Relaxed structures: Fm-3m NbC(100) on Pm-3m Po(100)

1 cell of NbC(100) on 1 of Po(100), with [01-1] along [010]; the film is strained by +4.8% and +4.8% in the plane and −1.7% along its normal. The learned potential PET-MAD placed the film on the substrate, for up to three pairs of terminations. DFT then relaxed up to 6 Å on each side of the interface, with the rest of the substrate held and the rest of the film rigid, and the same atoms of each slab alone.

The interface (6 C, 6 Nb and 4 Po atoms), relaxed in r2SCAN+rVV10:
16
Lattice="3.3151 0 0 0 3.3151 0 0 0 38.4" pbc="T T F"
Po 3.304 3.278 7.123
Po 0.005 3.299 10.559
Po 0.041 0.008 13.832
Po 0.159 0.057 17.313
C 1.799 1.71 20.345
Nb 0.14 0.052 20.419
C 0.141 0.052 22.513
Nb 1.798 1.709 22.552
Nb 0.14 0.052 24.712
C 1.797 1.71 24.742
C 0.145 0.052 26.928
Nb 1.802 1.71 26.928
Nb 0.146 0.053 29.097
C 1.804 1.71 29.159
Nb 1.805 1.712 31.184
C 0.149 0.05 31.364

The strained slab of Fm-3m NbC(100) alone (6 C and 6 Nb atoms), relaxed in r2SCAN+rVV10:
12
Lattice="3.3151 0 0 0 3.3151 0 0 0 25.6" pbc="T T F"
C 1.795 1.708 7.3
Nb 0.137 0.052 7.448
C 0.137 0.051 9.481
Nb 1.795 1.708 9.54
Nb 0.137 0.051 11.681
C 1.795 1.708 11.713
C 0.137 0.051 13.898
Nb 1.795 1.708 13.898
Nb 0.139 0.052 16.067
C 1.796 1.709 16.129
Nb 1.798 1.711 18.154
C 0.142 0.049 18.334
